Relaxed surfaces of Mg2OsFeO6 (R3)

Miller indices refer to the conventional cell with roughly a = 5.1 Å, c = 13.8 Å. A slab's termination, or an adsorbate's site, needn't be the most stable one. Unless it was free, the lattice is the bulk crystal's, which may come from another functional.

A (0001) slab (3 Fe, 6 Mg, 18 O and 3 Os atoms, net moment 6 μB), relaxed in r2SCAN+U with the first 10 atoms held:
30
Lattice="5.106 0 0 -2.553 4.4219 0 0 0 27.4579" pbc="T T F"
Fe 0 2.948 11.767
O -0.706 1.359 12.65
O 1.729 3.131 12.65
O -1.023 4.354 12.65
Mg 2.553 1.474 13.463
Os 0 0 13.935
O 3.442 0.169 14.903
O 0.979 1.357 14.903
O 3.238 2.896 14.903
Mg 0 2.948 15.691
Fe 0 0 7.682
O 1.78 0.123 8.071
O 4.109 1.48 8.071
O 1.769 2.819 8.071
Mg 0 2.948 8.972
Os 2.553 1.474 9.269
O 0.897 1.615 10.302
O -1.603 2.838 10.302
O 0.706 4.391 10.302
Mg 0 0 11.129
Fe 2.553 1.474 16.341
O -0.832 1.628 17.244
O 1.559 2.887 17.244
O -0.727 4.328 17.244
Mg 0 0 18.247
Os 0 2.948 18.5
O 0.675 1.498 19.492
O -1.593 3.088 19.492
O 0.918 4.257 19.492
Mg 2.553 1.474 19.751

A (10-14) slab (4 Fe, 8 Mg, 24 O and 4 Os atoms, net moment 8 μB), relaxed in r2SCAN+U with the first 18 atoms held:
40
Lattice="5.106 0 0 0 7.4637 0 0 0 25.1678" pbc="T T F"
O 4.282 0.225 10.593
O 0.889 3.946 10.63
Mg 0 2.033 10.966
Mg 0 5.728 11.014
Fe 2.553 7.292 11.403
Os 2.553 3.486 11.498
O 1.847 1.625 11.68
O 3.238 5.285 11.669
O 4.083 2.752 12.555
O 0.979 6.501 12.613
O 1.729 3.718 13.305
O 3.442 7.439 13.341
Mg 2.553 1.757 13.726
Mg 2.553 5.526 13.678
Fe 0 3.321 14.114
Os 0 6.979 14.209
O 0.685 1.315 14.381
O 4.4 5.118 14.391
O 0.978 7.056 7.295
O 1.792 4.08 7.878
O 3.452 0.512 7.976
Mg 2.47 5.961 8.193
Mg 2.477 2.228 8.372
Os 5.06 7.451 8.714
Fe 0.219 3.871 8.796
O 4.363 5.56 8.839
O 0.61 1.84 8.898
O 1.489 6.701 9.847
O 3.529 3.031 9.892
O 1.489 6.185 15.235
O 3.539 2.501 15.299
O 0.891 3.495 16.099
O 4.45 7.193 16.119
Mg 5.01 5.2 16.344
Mg 0.072 1.594 16.447
Fe 2.564 6.962 16.648
Os 2.685 3.036 16.897
O 1.895 1.241 17.092
O 3.134 4.877 17.082
O 4.069 2.469 17.906

A (10-17) slab (6 Fe, 12 Mg, 36 O and 6 Os atoms, net moment 12 μB), relaxed in r2SCAN+U with the first 24 atoms held:
60
Lattice="5.106 0 0 -2.553 11.2872 0 0 0 25.982" pbc="T T F"
O 1.847 2.274 11.041
Fe 2.553 0.464 11.204
Mg 2.553 10.139 11.203
O -1.664 8.317 11.257
O 4.083 3.579 11.62
O 0.685 9.867 11.945
Mg 2.553 6.541 12.044
O 1.729 4.697 12.116
Os 0 8.08 12.211
O -1.574 11.274 12.569
O -0.706 6.316 12.834
Mg 2.553 2.894 12.996
Fe 0 4.506 12.997
O 3.442 1.072 13.05
O 1.53 7.621 13.413
O 0.685 2.622 13.738
Mg 0 10.583 13.837
O -0.824 8.739 13.909
Os 0 0.835 14.004
O 3.532 4.029 14.362
O 1.847 10.358 14.627
O 0.889 5.114 14.843
Mg 0 6.936 14.789
Fe 2.553 8.548 14.79
O -1.504 10.419 7.271
O 3.492 0.062 7.734
Mg 2.589 1.748 8.136
O 0.688 1.615 8.295
O -0.73 7.706 8.543
Mg -0.024 9.544 8.452
Os 2.582 11.135 8.525
O 3.446 3.217 8.972
O 1.849 9.346 9.137
O 0.927 4.368 9.464
Mg -0.04 6.066 9.492
Fe 2.807 7.73 9.506
O -1.049 10.745 9.834
Mg -0.021 2.588 10.026
O 3.187 5.849 10.094
O 4.265 0.61 10.243
Os 2.522 4.039 10.428
O 0.979 7.237 10.781
O 1.494 0.3 15.193
Mg -0.001 3.383 15.587
O 3.238 6.754 15.555
O 4.43 1.484 15.79
Os 2.558 4.869 15.887
O 0.952 8.141 16.17
Fe 2.544 1.436 16.331
O 1.811 3.158 16.399
Mg 2.452 10.958 16.483
O -1.647 9.297 16.787
O 4.107 4.412 16.964
O 0.579 10.813 17.325
Mg 2.603 7.493 17.431
O 1.807 5.689 17.508
Os 0.117 9.03 17.615
Fe -0.01 5.657 17.924
O -0.723 7.399 18.249
O 1.476 8.663 18.704

A (01-15) slab (5 Fe, 10 Mg, 30 O and 5 Os atoms, net moment 12 μB), relaxed in r2SCAN+U with the first 20 atoms held:
50
Lattice="5.106 0 0 2.553 8.6753 0 0 0 26.2527" pbc="T T F"
O 4.282 0.544 10.921
Os 5.106 2.319 11.332
Mg 5.106 5.75 11.268
O 6.085 3.982 11.438
O 4.4 7.714 11.856
O 3.442 2.973 12.064
Mg 2.553 8.241 12.486
Fe 2.553 4.842 12.6
O 6.636 6.502 12.609
O 0.685 1.533 12.959
O 4.282 5.463 13.254
Mg 2.553 1.993 13.601
Os 5.106 7.238 13.664
O 3.532 0.225 13.771
O 1.847 3.958 14.188
O 3.442 7.892 14.397
Mg 5.106 4.485 14.819
Fe 5.106 1.085 14.933
O 4.083 2.745 14.941
O 5.791 6.452 15.292
O 6.885 6.588 7.27
O 4.109 5.539 7.771
Mg 5.116 7.228 7.896
O 3.181 0.322 8.4
Fe 5.086 4.078 8.352
O 1.841 4.262 8.601
Os 2.519 6.054 8.81
Mg 4.964 0.77 9.012
O 3.445 7.728 9.082
O 4.393 2.745 9.515
O 5.993 6.655 9.745
O 1.488 1.601 10.244
Mg 2.567 3.319 10.171
Fe 5.126 8.613 10.17
O 3.26 5.303 10.541
O 1.626 1.763 15.807
Os 2.572 3.52 16.035
Mg 2.581 7.031 15.998
O 3.534 5.187 16.158
O 4.463 0.341 16.589
O 5.968 4.15 16.807
Fe 5.173 6.046 17.094
Mg 2.599 0.703 17.321
O 4.079 7.603 17.34
Mg 5.194 2.367 17.416
O 3.276 2.721 17.597
O 6.773 6.728 17.91
O 0.99 1.083 18.614
Os 2.575 8.186 18.695
O 7.293 7.976 20.31
